Relaxed crystal structures

Fe7Co24Sn (Pm-3m), relaxed in r2SCAN:
{"group": "Pm-3m", "cell": {"a": 7.126}, "sites": [["Fe", "1a", 0, 0, 0], ["Fe", "3c", 0, 0.5, 0.5], ["Fe", "3d", 0.5, 0, 0], ["Co", "12i", 0, 0.2475, 0.2475], ["Co", "12j", 0.5, 0.2421, 0.2421], ["Sn", "1b", 0.5, 0.5, 0.5]]}

Fe7Co24Ge (Pm-3m), relaxed in r2SCAN:
{"group": "Pm-3m", "cell": {"a": 7.082}, "sites": [["Fe", "1a", 0, 0, 0], ["Fe", "3c", 0, 0.5, 0.5], ["Fe", "3d", 0.5, 0, 0], ["Co", "12i", 0, 0.2493, 0.2493], ["Co", "12j", 0.5, 0.2483, 0.2483], ["Ge", "1b", 0.5, 0.5, 0.5]]}

NbFe7Co24 (Pm-3m), relaxed in r2SCAN:
{"group": "Pm-3m", "cell": {"a": 7.111}, "sites": [["Nb", "1a", 0, 0, 0], ["Fe", "1b", 0.5, 0.5, 0.5], ["Fe", "3c", 0, 0.5, 0.5], ["Fe", "3d", 0.5, 0, 0], ["Co", "12i", 0, 0.2557, 0.2557], ["Co", "12j", 0.5, 0.2511, 0.2511]]}

Fe7Co24As (Pm-3m), relaxed in r2SCAN:
{"group": "Pm-3m", "cell": {"a": 7.085}, "sites": [["Fe", "1a", 0, 0, 0], ["Fe", "3c", 0, 0.5, 0.5], ["Fe", "3d", 0.5, 0, 0], ["Co", "12i", 0, 0.2493, 0.2493], ["Co", "12j", 0.5, 0.2478, 0.2478], ["As", "1b", 0.5, 0.5, 0.5]]}

MgFe7Co24 (Pm-3m), relaxed in r2SCAN:
{"group": "Pm-3m", "cell": {"a": 7.103}, "sites": [["Mg", "1a", 0, 0, 0], ["Fe", "1b", 0.5, 0.5, 0.5], ["Fe", "3c", 0, 0.5, 0.5], ["Fe", "3d", 0.5, 0, 0], ["Co", "12i", 0, 0.2547, 0.2547], ["Co", "12j", 0.5, 0.2517, 0.2517]]}

TaFe7Co24 (Pm-3m), relaxed in r2SCAN:
{"group": "Pm-3m", "cell": {"a": 7.109}, "sites": [["Ta", "1a", 0, 0, 0], ["Fe", "1b", 0.5, 0.5, 0.5], ["Fe", "3c", 0, 0.5, 0.5], ["Fe", "3d", 0.5, 0, 0], ["Co", "12i", 0, 0.2555, 0.2555], ["Co", "12j", 0.5, 0.2512, 0.2512]]}

Fe7Co24Sb (Pm-3m), relaxed in r2SCAN:
{"group": "Pm-3m", "cell": {"a": 7.123}, "sites": [["Fe", "1a", 0, 0, 0], ["Fe", "3c", 0, 0.5, 0.5], ["Fe", "3d", 0.5, 0, 0], ["Co", "12i", 0, 0.2478, 0.2478], ["Co", "12j", 0.5, 0.2422, 0.2422], ["Sb", "1b", 0.5, 0.5, 0.5]]}

Fe7Co24Pd (Pm-3m), relaxed in r2SCAN:
{"group": "Pm-3m", "cell": {"a": 7.102}, "sites": [["Fe", "1a", 0, 0, 0], ["Fe", "3c", 0, 0.5, 0.5], ["Fe", "3d", 0.5, 0, 0], ["Co", "12i", 0, 0.2495, 0.2495], ["Co", "12j", 0.5, 0.2476, 0.2476], ["Pd", "1b", 0.5, 0.5, 0.5]]}
